Relaxed structures from a DFT study of these cases:
- an O vacancy with added 2 H near the interface of amorphous Al2O3 on amorphous InGaZnO4
- an O vacancy near the interface of amorphous Al2O3 on amorphous InGaZnO4

They can include metastable forms and reference structures, such as a clean host or a free molecule. Learned potentials proposed many of the starting structures, and made any amorphous part.

A periodic cell (Al52Ga20H2In20O157Zn20), relaxed in r2SCAN:
271
Lattice="11 0 0 0 11 0 0 0 25.6374" pbc="T T T"
Ga 8.331 3.667 0.114
O 7.659 9.46 0.105
O 0.374 9.977 0.162
H 8.827 6.109 0.278
In 2.601 3.965 0.458
O 5.799 7.181 0.62
Zn 3.585 0.572 0.72
Zn 7.081 0.171 0.876
O 9.07 5.393 0.884
In 9.49 9.116 1.012
O 5.819 3.21 1.105
Ga 5.726 5.273 1.082
In 3.674 7.573 1.075
O 3.874 5.436 1.212
O 1.509 7.817 1.154
In 0.163 6.205 1.309
O 3.071 2.244 1.626
O 9.081 2.844 1.555
Zn 10.996 2.927 1.586
O 3.395 9.82 1.554
O 0.353 0.999 1.673
Zn 1.515 9.781 1.869
O 0.989 4.448 2.18
O 5.78 0.31 2.342
O 8.724 10.679 2.305
O 9.649 7.533 2.49
Ga 5.802 2.153 2.563
O 6.441 5.527 2.825
Ga 10.305 0.342 3.035
Zn 8.417 5.961 3.105
O 4.328 7.708 3.086
Ga 2.834 2.069 3.437
O 0.333 9.762 3.433
Zn 8.853 2.951 3.489
In 4.258 9.899 3.506
O 1.021 6.716 3.586
O 7.197 2.095 3.749
O 4.594 2.707 3.877
O 2.821 0.355 4.033
Zn 5.014 4.737 4.006
Ga 1.337 4.875 3.993
Ga 10.723 8.004 3.964
O 9.398 4.627 4.199
Zn 2.855 7.137 4.236
In 7.352 10.963 4.154
O 10.077 1.519 4.409
O 1.626 3.021 4.39
In 6.017 7.359 4.37
O 3.203 5.221 4.546
O 6.007 9.425 4.486
O 7.935 6.888 4.993
Zn 1.553 10.222 5.023
O 2.913 8.853 5.09
O 8.79 10.078 5.403
Ga 5.65 2.462 5.539
O 6.189 4.239 5.524
Zn 0.116 3.002 5.681
O 10.667 8.146 5.755
O 6.531 0.929 5.916
O 0.851 4.975 5.886
In 8.345 4.937 5.993
O 5.013 6.846 6.154
In 9.74 0.612 6.424
In 2.773 4.129 6.433
O 4.073 2.375 6.593
In 8.667 8.269 6.593
O 0.814 10.807 6.726
Zn 0.28 6.575 6.781
O 9.605 2.741 6.91
In 3.818 8.329 6.94
Zn 2.654 0.979 7.134
O 1.435 2.603 7.206
O 4.091 10.439 7.312
Zn 5.658 5.44 7.39
O 9.401 6.325 7.394
O 1.721 7.728 7.628
In 6.303 10.854 7.659
O 7.39 4.473 7.81
O 7.023 8.857 7.79
Ga 0.791 9.348 7.903
O 8.409 0.459 8.082
O 4.007 4.549 8.075
In 8.049 2.579 8.482
O 6.036 1.89 8.621
Ga 4.378 2.738 8.566
O 10.089 9.066 8.621
In 0.229 3.11 8.848
Zn 8.503 5.553 9.027
O 3.269 1.222 9.136
O 4.159 8.362 9.058
Ga 3.828 10.261 9.224
O 5.931 6.154 9.286
O 1.913 9.813 9.369
O 10.877 1.187 9.607
O 9.397 3.828 9.628
Zn 2.25 7.646 9.6
In 6.289 8.192 9.652
O 5.632 10.431 9.85
In 9.307 10.902 9.923
O 1.74 3.908 10.014
Zn 1.578 0.558 10.143
Ga 9.991 7.907 10.138
O 8.322 7.081 10.248
Ga 4.691 5.291 10.313
O 4.568 3.417 10.401
O 0.506 6.946 10.402
Zn 6.074 1.314 10.552
O 8.028 1.494 10.569
O 3.205 6.414 10.769
Ga 2.905 2.987 11.194
O 9.786 9.384 11.303
In 1.276 5.352 11.588
O 2.178 1.398 11.738
In 9.181 2.834 11.654
O 3.379 9.35 11.84
Zn 7.529 6.245 11.942
O 5.444 5.922 12.016
Ga 4.23 7.506 11.977
O 5.892 8.488 11.97
O 10.946 3.712 12.145
O 5.212 1.233 12.26
Zn 5.027 10.33 12.323
O 8.133 4.505 12.415
O 2.855 4.213 12.543
O 10.13 1.149 12.822
Ga 0.957 1.29 13.089
Ga 9.801 8.899 13.076
O 8.31 7.709 13.225
Ga 2.287 9.114 13.32
Zn 4.374 4.888 13.405
O 0.56 8.245 13.43
O 3.265 7.336 13.517
Ga 5.924 2.035 13.709
O 0.667 5.548 13.695
Ga 6.697 8.422 13.748
O 7.775 2.178 13.843
Al 10.997 3.965 13.886
O 1.499 10.743 13.929
O 5.873 3.842 14.054
Al 7.768 4.037 14.071
O 6.272 10.176 14.062
O 0.996 2.602 14.367
O 9.49 9.905 14.569
Al 0.688 6.952 14.654
In 9.306 1.036 14.792
O 9.494 3.855 14.855
O 7.481 5.538 15.07
O 3.1 9.217 15.12
O 5.753 7.583 15.223
Al 3.663 7.494 15.318
O 5.321 1.426 15.398
O 4.133 5.677 15.354
O 10.233 7.198 15.601
Al 1.919 10.414 15.652
Al 6.202 10.907 15.657
Al 5.832 5.641 15.82
O 1.993 6.76 15.787
O 3.066 3.374 15.872
Al 8.682 6.444 16.039
Al 9.831 8.935 16.01
Al 1.393 2.509 16.122
Al 2.499 5.037 16.117
O 7.843 0.262 16.238
O 2.22 0.968 16.323
Al 4.594 2.726 16.428
O 0.708 4.247 16.448
O 8.211 8.194 16.373
O 0.448 9.633 16.398
O 10.534 1.856 16.461
Al 9.85 3.561 16.686
O 5.737 4.065 16.806
O 5.553 9.736 16.797
Al 6.52 8.182 16.912
O 8.079 2.783 17.217
O 8.944 5.126 17.225
O 3.991 7.664 17.288
O 6.643 6.352 17.383
Al 7.292 4.298 17.613
O 2.719 10.128 17.731
Al 7.912 1.133 17.768
Al 4.204 9.309 17.831
O 4.274 1.874 17.934
O 2.613 5.205 17.891
O 1.537 2.502 18.13
Al 0.973 9.536 18.105
Al 2.618 1.002 18.157
Al 2.767 6.875 18.317
Al 1.138 4.294 18.479
O 10.278 3.457 18.556
O 1.376 7.9 18.594
O 10.2 9.05 18.626
O 6.495 0.515 18.658
Al 10.891 1.768 18.704
O 6.773 8.479 18.704
O 9.322 0.797 18.776
O 0.85 0.157 18.87
O 0.117 5.7 18.97
Al 7.222 6.767 19.125
O 7.475 4.677 19.34
Al 9.454 4.986 19.261
Al 10.683 7.396 19.303
O 8.943 6.78 19.386
Al 5.093 1.456 19.457
O 4.589 9.327 19.624
Al 9.502 10.289 19.665
Al 6.412 9.949 19.76
O 3.344 0.808 19.918
O 3.508 6.749 19.929
O 1.9 4.217 20.276
O 5.983 6.365 20.34
O 5.949 2.779 20.412
O 0.454 1.869 20.518
O 8.01 10.144 20.512
Al 1.003 0.163 20.733
Al 6.159 4.603 20.737
Al 4.887 7.74 20.712
O 2.05 9.69 20.84
O 5.606 0.309 20.902
O 9.738 4.635 21.018
Al 2.99 5.426 20.966
O 0.079 7.449 21.045
Al 3.759 10.373 20.973
O 10.444 10.384 21.114
Al 1.366 2.998 21.433
O 6.232 8.734 21.472
O 4.41 4.551 21.607
Al 6.549 1.653 21.721
Al 1.706 8.092 21.688
Al 0.126 5.668 21.776
O 3.657 8.288 21.964
O 1.903 6.274 22.067
Al 7.629 9.547 22.115
O 8.221 2.212 22.193
Al 8.794 3.962 22.346
O 7.183 4.784 22.284
O 2.749 2.4 22.432
O 1.083 0.348 22.576
O 0.593 4.003 22.62
O 3.905 10.885 22.774
Al 4.171 3.333 22.873
Al 10.627 10.297 22.872
O 9.079 9.045 22.983
O 7.108 0.062 23.071
O 5.61 2.302 23.097
O 10.072 6.02 23.171
Al 2.534 0.854 23.315
O 0.645 8.705 23.281
O 5.102 6.487 23.534
Al 10.072 7.682 23.507
Al 4.192 7.94 23.586
Al 8.434 1.306 23.744
Al 6.589 5.709 23.671
Al 5.392 10.828 23.752
O 9.955 0.483 24.125
O 9.303 3.674 24.083
H 7.539 7.124 24.182
O 5.44 9.11 24.189
Al 0.073 4.087 24.281
O 4.101 3.469 24.63
O 2.887 8.11 24.715
O 2.194 0.66 24.98
Al 5.676 2.541 25.026
O 7.504 1.932 25.123
O 6.788 4.691 25.104
Al 1.157 8.449 25.097
O 5.212 0.766 25.233
O 1.049 5.207 25.242
Al 6.6 8.223 25.166
O 0.507 2.648 25.265
O 10.364 7.684 25.273
Al 0.463 0.827 25.461

A periodic cell (Al52Ga20H2In20O157Zn20, charge +4), relaxed in r2SCAN:
271
Lattice="11 0 0 0 11 0 0 0 25.6374" pbc="T T T"
O 0.25 9.924 0.165
In 2.521 3.939 0.584
O 5.658 7.29 0.664
Zn 3.637 0.568 0.798
Ga 8.237 3.425 0.853
Zn 7.078 0.217 0.973
In 10.882 6.063 1.037
In 9.497 8.924 0.964
O 8.845 5.114 1.141
Ga 5.67 5.415 1.058
In 3.508 7.58 1.131
O 1.349 7.718 1.105
O 3.823 5.438 1.202
O 6.211 3.271 1.321
O 0.474 0.871 1.745
O 3.3 9.829 1.659
O 3.184 2.224 1.757
O 9.267 2.379 1.937
Zn 0.15 2.816 1.886
Zn 1.413 9.769 1.867
O 0.939 4.531 2.112
O 8.623 10.525 2.086
O 9.617 7.406 2.417
O 5.76 0.282 2.477
Ga 5.74 2.124 2.689
O 6.323 5.605 2.849
Ga 10.132 0.319 2.911
Zn 8.366 5.788 3.012
O 4.235 7.679 3.128
O 0.172 9.7 3.381
Ga 2.788 2.03 3.547
In 4.126 9.855 3.62
O 1.025 6.7 3.692
Zn 8.878 2.821 3.833
O 7.145 2.066 3.878
Ga 10.668 7.915 3.91
O 4.546 2.697 3.978
Zn 4.954 4.729 4.021
Ga 1.263 4.871 3.979
O 1.313 2.95 4.123
O 2.771 0.367 4.256
O 9.35 4.585 4.279
Zn 2.833 7.07 4.34
In 5.98 7.341 4.346
In 7.217 10.943 4.302
O 9.992 1.281 4.46
O 3.13 5.101 4.571
O 5.888 9.394 4.58
O 7.893 6.902 4.972
Zn 1.376 10.133 4.987
O 2.813 8.829 5.127
O 6.16 4.28 5.532
O 8.668 10.036 5.465
Ga 5.654 2.494 5.62
Zn 0.142 2.932 5.71
O 10.59 8.115 5.7
O 0.835 4.915 5.915
O 6.496 0.95 6.036
In 8.275 5.019 5.999
O 4.918 6.798 6.111
In 9.721 0.501 6.499
In 2.762 4.187 6.539
O 4.078 2.431 6.645
In 8.639 8.246 6.626
Zn 0.25 6.569 6.732
O 0.759 10.744 6.72
In 3.808 8.328 6.943
O 9.672 2.613 6.953
Zn 2.722 0.937 7.076
O 1.485 2.552 7.156
O 4.092 10.41 7.32
Zn 5.639 5.439 7.399
O 9.373 6.314 7.389
O 1.701 7.696 7.595
In 6.298 10.828 7.742
O 7.398 4.431 7.799
O 6.974 8.81 7.79
Ga 0.776 9.312 7.913
O 8.392 0.408 8.155
O 4.003 4.568 8.153
In 8.057 2.551 8.5
Ga 4.364 2.713 8.615
O 10.058 9.022 8.559
O 6.036 1.896 8.666
In 0.232 3.043 8.8
Zn 8.496 5.517 9.039
O 4.155 8.327 9.05
O 3.278 1.17 9.107
Ga 3.822 10.219 9.249
O 5.926 6.124 9.272
O 1.903 9.759 9.359
O 10.901 1.105 9.486
O 9.433 3.815 9.611
Zn 2.216 7.604 9.577
In 6.276 8.154 9.661
O 5.643 10.407 9.854
O 1.719 3.868 9.974
In 9.306 10.954 10.025
Zn 1.597 0.534 10.086
Ga 9.956 7.89 10.083
O 8.287 7.068 10.22
Ga 4.641 5.278 10.273
O 0.451 6.898 10.315
O 4.529 3.402 10.43
Zn 6.073 1.332 10.582
O 8.028 1.55 10.576
O 3.164 6.397 10.759
Ga 2.865 2.981 11.219
O 9.728 9.354 11.253
In 1.196 5.31 11.53
O 2.187 1.353 11.682
In 9.205 2.878 11.674
O 3.404 9.359 11.783
Zn 7.502 6.265 11.933
Ga 4.216 7.497 11.946
O 5.902 8.473 11.95
O 5.41 5.92 11.986
O 0.024 3.591 12.208
O 5.188 1.234 12.263
Zn 5.032 10.331 12.322
O 8.14 4.543 12.389
O 2.796 4.207 12.563
O 10.093 1.05 12.691
Ga 0.914 1.24 12.977
Ga 9.805 8.925 13.041
O 8.317 7.723 13.235
O 0.575 8.287 13.325
Ga 2.312 9.136 13.272
Zn 4.349 4.874 13.368
O 0.562 5.597 13.55
O 3.263 7.4 13.503
Ga 5.9 2.063 13.694
O 7.752 2.18 13.749
Ga 6.699 8.435 13.725
O 1.516 10.729 13.881
Al 0.137 3.951 13.99
Al 7.788 4.028 14.033
O 5.875 3.88 14.054
O 6.257 10.172 14.071
O 0.992 2.424 14.335
Al 0.703 6.976 14.524
O 9.532 9.973 14.521
In 9.321 1.113 14.711
O 9.502 3.729 14.775
O 7.527 5.503 15.097
O 5.786 7.577 15.228
O 3.11 9.236 15.18
O 4.111 5.699 15.342
Al 3.612 7.494 15.311
O 5.345 1.455 15.398
O 10.265 7.278 15.476
Al 1.889 10.43 15.597
Al 6.225 10.939 15.649
Al 5.825 5.644 15.745
O 1.957 6.769 15.711
O 3.098 3.395 15.87
Al 8.753 6.509 15.939
Al 9.87 8.986 15.932
O 0.711 4.255 15.972
Al 1.469 2.493 16.06
Al 2.435 5.048 16.076
O 7.875 0.337 16.203
O 2.26 0.935 16.348
O 8.265 8.239 16.349
Al 4.636 2.769 16.422
O 0.462 9.652 16.437
O 10.627 1.895 16.557
Al 9.966 3.646 16.588
O 5.784 4.103 16.785
O 5.597 9.761 16.839
Al 6.573 8.189 16.861
O 8.213 2.905 17.12
O 9.114 5.235 17.138
O 3.943 7.63 17.338
Al 7.41 4.433 17.425
O 6.717 6.367 17.366
Al 7.983 1.276 17.686
Al 4.191 9.287 17.779
O 4.3 1.932 17.938
O 2.41 5.25 17.873
O 2.74 10.14 17.89
O 1.635 2.577 18.101
Al 0.98 9.559 18.15
Al 2.66 1.034 18.15
Al 2.756 6.858 18.42
Al 10.937 1.829 18.539
O 10.501 3.639 18.468
O 6.544 0.715 18.606
O 1.356 7.896 18.736
O 6.828 8.512 18.675
O 10.232 9.113 18.746
O 9.33 0.928 18.775
Al 1.324 4.237 18.845
O 0.836 0.209 18.877
Al 7.304 6.821 19.059
O 7.629 4.644 19.192
Al 9.528 4.956 19.273
O 9.036 6.747 19.339
Al 5.096 1.594 19.475
Al 10.677 7.485 19.465
Al 6.453 10.127 19.479
O 0.313 5.683 19.639
O 4.687 9.333 19.638
Al 9.515 10.422 19.667
O 3.342 0.916 19.935
O 3.596 6.674 20
O 6.079 6.327 20.304
O 0.562 2.006 20.447
O 2.344 4.147 20.433
O 7.956 10.146 20.411
O 5.88 2.885 20.535
Al 6.525 4.571 20.564
Al 0.991 0.274 20.724
Al 4.932 7.742 20.668
O 5.594 0.345 20.846
O 2.09 9.773 20.903
Al 3.804 10.474 20.872
O 9.665 4.464 20.968
O 10.389 10.568 21.157
Al 3.078 5.541 21.268
O 10.846 7.695 21.25
Al 1.514 2.978 21.481
Al 0.071 5.598 21.574
Al 1.602 8.203 21.716
O 6.352 8.545 21.682
Al 6.617 1.659 21.822
O 1.752 6.411 21.998
O 3.75 8.223 22.017
Al 7.652 9.706 22.059
O 7.149 4.763 22.223
O 8.197 2.346 22.279
O 2.826 2.358 22.522
Al 8.858 4.284 22.486
O 4.416 4.91 22.46
H 6.386 7.858 22.48
O 1.07 0.481 22.574
O 0.709 4.061 22.57
O 9.824 5.965 22.905
Al 10.605 10.44 22.916
O 3.872 10.773 22.884
O 7.043 0.104 22.967
O 9.043 9.163 23.027
O 5.526 2.122 23.219
Al 4.141 3.27 23.161
Al 10.094 7.674 23.151
O 0.65 8.85 23.263
Al 2.506 0.85 23.396
Al 6.027 5.434 23.385
O 6.391 7.09 23.628
Al 3.853 8.999 23.564
Al 5.502 0.186 23.849
Al 8.815 1.901 23.88
O 9.488 3.574 24.043
O 10.025 0.622 24.207
Al 0.217 3.932 24.258
O 5.331 9.447 24.379
H 8.233 9.378 24.517
O 2.806 8.317 24.737
O 3.993 3.176 24.887
O 6.171 4.595 24.918
O 2.226 0.496 25.043
O 10.33 7.598 25.038
Al 6.33 8.149 24.999
O 1.054 5.179 25.143
Al 1.037 8.423 25.071
O 7.645 2.106 25.231
Al 5.788 2.731 25.208
O 0.662 2.598 25.366
O 7.758 9.205 25.381
Al 0.493 0.78 25.539
O 5.423 0.884 25.484

A periodic cell (Al52Ga20H2In20O157Zn20, charge +4), relaxed in r2SCAN:
271
Lattice="11 0 0 0 11 0 0 0 25.6374" pbc="T T T"
O 0.331 9.88 0.141
In 2.53 3.914 0.6
Zn 3.676 0.546 0.804
Ga 8.242 3.449 0.788
O 5.803 7.229 0.824
In 9.518 8.894 0.849
Zn 7.168 0.468 0.978
O 8.863 5.119 1.123
Ga 5.705 5.341 1.093
In 10.936 6.038 1.133
O 1.386 7.699 1.145
O 3.854 5.399 1.209
In 3.551 7.517 1.167
O 6.205 3.276 1.271
O 3.331 9.787 1.636
O 0.48 0.845 1.719
O 3.148 2.202 1.761
Zn 0.082 2.78 1.761
O 9.208 2.362 1.889
Zn 1.445 9.728 1.881
O 8.66 10.505 1.906
O 0.944 4.427 2.155
O 5.813 0.356 2.42
O 9.604 7.414 2.364
Ga 5.748 2.189 2.704
Ga 10.126 0.247 2.837
O 6.316 5.521 2.908
Zn 8.356 5.773 3.011
O 4.193 7.628 3.162
O 0.168 9.666 3.355
Ga 2.747 2.021 3.555
In 4.087 9.815 3.622
O 0.953 6.641 3.653
Zn 8.919 2.803 3.823
O 7.149 2.111 3.895
Ga 10.629 7.9 3.885
O 4.514 2.695 3.981
Ga 1.222 4.822 4.022
Zn 4.913 4.728 4.082
O 2.727 0.326 4.184
O 9.378 4.586 4.247
O 1.363 2.941 4.322
Zn 2.754 7.055 4.345
In 5.971 7.31 4.331
In 7.161 10.97 4.262
O 9.969 1.211 4.356
O 5.884 9.371 4.487
O 3.094 5.119 4.609
O 7.885 6.856 4.957
Zn 1.339 10.136 4.985
O 2.765 8.812 5.124
O 8.601 10.026 5.413
Ga 5.573 2.482 5.647
O 6.113 4.254 5.593
O 10.566 8.145 5.673
Zn 0.085 3.038 5.853
O 6.355 0.894 5.98
In 8.289 4.934 5.997
O 0.812 4.963 5.962
O 4.929 6.822 6.126
In 9.667 0.529 6.379
In 2.721 4.19 6.569
In 8.594 8.228 6.572
O 3.982 2.418 6.659
O 9.388 2.67 6.666
O 0.732 10.793 6.715
Zn 0.225 6.623 6.752
In 3.786 8.335 6.939
Zn 2.628 0.96 7.142
O 1.384 2.616 7.297
O 4.043 10.419 7.315
Zn 5.636 5.45 7.408
O 9.355 6.33 7.367
O 1.675 7.741 7.604
In 6.288 10.839 7.724
O 7.391 4.471 7.829
O 6.982 8.833 7.788
Ga 0.763 9.364 7.926
O 8.409 0.445 8.084
O 4 4.568 8.157
In 8.071 2.575 8.459
O 6.036 1.913 8.621
Ga 4.356 2.729 8.633
O 10.056 9.063 8.589
In 0.323 3.093 9.044
Zn 8.508 5.549 9.03
O 3.272 1.188 9.134
O 4.145 8.346 9.051
Ga 3.82 10.237 9.236
O 5.916 6.155 9.28
O 1.897 9.785 9.371
O 10.925 1.129 9.562
O 9.449 3.817 9.577
Zn 2.22 7.628 9.584
In 6.275 8.176 9.659
O 5.647 10.428 9.825
In 9.315 10.934 9.942
O 1.854 3.923 10.069
Ga 9.974 7.905 10.104
Zn 1.617 0.521 10.165
O 8.303 7.086 10.221
Ga 4.664 5.297 10.303
O 0.468 6.907 10.324
O 4.588 3.417 10.45
O 8.05 1.541 10.534
Zn 6.096 1.341 10.554
O 3.183 6.426 10.774
Ga 2.963 2.988 11.315
O 9.745 9.385 11.253
In 1.268 5.359 11.582
O 2.21 1.379 11.732
In 9.185 2.854 11.701
O 3.398 9.388 11.801
Zn 7.524 6.285 11.936
O 5.903 8.515 11.94
O 5.434 5.957 12.001
Ga 4.229 7.532 11.955
O 5.189 1.264 12.232
O 0.001 3.65 12.175
Zn 5.023 10.362 12.336
O 8.141 4.552 12.381
O 2.85 4.234 12.627
O 10.11 1.087 12.733
Ga 0.929 1.243 13.02
Ga 9.811 8.953 13.037
O 8.321 7.751 13.222
O 0.577 8.3 13.332
Ga 2.313 9.155 13.296
Zn 4.392 4.941 13.416
O 3.274 7.4 13.506
O 0.589 5.615 13.572
Ga 5.915 2.08 13.668
O 7.77 2.196 13.72
Ga 6.707 8.468 13.718
O 1.506 10.739 13.921
O 5.892 3.885 14.05
Al 0.118 3.975 13.967
Al 7.783 4.055 14.031
O 6.265 10.21 14.052
O 1.013 2.484 14.32
Al 0.706 7 14.543
O 9.519 9.99 14.516
In 9.318 1.13 14.735
O 9.497 3.753 14.779
O 7.528 5.537 15.092
O 3.124 9.255 15.148
O 5.803 7.618 15.226
Al 3.633 7.526 15.316
O 5.352 1.486 15.373
O 4.135 5.736 15.368
O 10.261 7.287 15.482
Al 1.92 10.44 15.642
Al 6.222 10.967 15.638
O 1.971 6.802 15.722
Al 5.847 5.711 15.789
O 3.11 3.435 15.862
Al 9.869 9.002 15.92
Al 1.481 2.534 16.047
O 0.71 4.283 15.99
Al 8.744 6.531 15.958
Al 2.437 5.077 16.075
O 7.868 0.358 16.206
O 2.281 0.985 16.316
Al 4.652 2.806 16.396
O 8.276 8.268 16.364
O 0.453 9.662 16.434
O 10.636 1.914 16.544
Al 9.975 3.663 16.59
O 5.798 4.139 16.787
O 5.586 9.79 16.806
Al 6.582 8.252 16.871
O 9.107 5.243 17.146
O 8.211 2.896 17.152
O 3.962 7.675 17.33
Al 7.418 4.428 17.441
O 6.73 6.416 17.367
Al 7.968 1.258 17.718
Al 4.205 9.337 17.793
O 2.72 10.153 17.781
O 4.329 1.949 17.906
O 2.409 5.27 17.871
Al 2.686 1.058 18.116
O 1.648 2.592 18.087
Al 0.976 9.562 18.139
Al 2.773 6.882 18.39
Al 10.952 1.84 18.525
O 10.508 3.651 18.466
O 6.551 0.666 18.648
O 1.362 7.901 18.721
O 6.833 8.558 18.686
O 0.864 0.219 18.847
O 9.351 0.94 18.776
Al 1.326 4.244 18.831
O 10.249 9.134 18.786
Al 7.316 6.873 19.058
O 7.633 4.682 19.197
Al 9.523 4.967 19.276
Al 5.128 1.601 19.439
O 9.047 6.77 19.362
Al 10.703 7.492 19.478
O 4.626 9.411 19.606
O 0.3 5.683 19.655
Al 6.449 10.078 19.656
Al 9.54 10.46 19.697
O 3.384 0.92 19.906
O 3.603 6.673 19.962
O 6.089 6.386 20.297
O 0.577 1.998 20.419
O 2.313 4.147 20.426
O 5.858 2.979 20.479
O 8.02 10.196 20.494
Al 6.514 4.654 20.555
Al 1.071 0.278 20.67
Al 4.92 7.785 20.657
O 5.665 0.461 20.903
O 2.135 9.793 20.896
Al 3.857 10.527 20.941
O 9.648 4.422 20.966
Al 3.063 5.55 21.225
O 10.472 10.557 21.174
O 10.885 7.747 21.257
Al 1.541 2.932 21.478
O 6.139 8.807 21.481
Al 0.099 5.485 21.564
Al 1.701 8.21 21.723
H 9.483 8.696 21.743
Al 6.538 1.827 21.771
O 1.718 6.374 21.989
O 3.641 8.124 21.993
Al 7.496 9.657 22.07
O 7.148 4.847 22.235
O 8.166 2.297 22.259
O 4.385 4.914 22.404
O 1.186 0.552 22.53
O 2.876 2.359 22.493
Al 8.836 4.241 22.485
O 0.71 3.986 22.578
O 9.024 8.812 22.629
O 3.999 10.861 22.799
O 9.894 5.871 22.922
Al 10.827 10.501 22.894
Al 4.129 3.305 23.145
O 5.604 2.309 23.213
Al 10.245 7.538 23.216
O 0.699 8.862 23.281
O 7.116 10.905 23.258
Al 2.639 0.824 23.379
Al 5.922 5.426 23.367
Al 4.185 8.229 23.624
O 5.649 7.095 23.735
Al 8.785 1.794 23.847
Al 5.448 10.988 23.896
O 9.454 3.493 24.032
O 10.034 0.519 24.148
Al 0.186 3.89 24.259
O 5.21 9.36 24.552
H 7.835 9.741 24.568
O 2.868 7.986 24.725
O 3.985 3.232 24.869
O 6.232 4.606 24.891
O 2.274 0.486 25.018
O 10.429 7.546 25.024
Al 5.778 2.725 25.123
Al 6.292 8.088 25.09
Al 1.143 8.366 25.086
O 7.656 2.035 25.241
O 1.019 5.114 25.191
O 7.821 8.976 25.185
O 0.62 2.538 25.345
O 5.375 0.909 25.413
Al 0.56 0.729 25.533
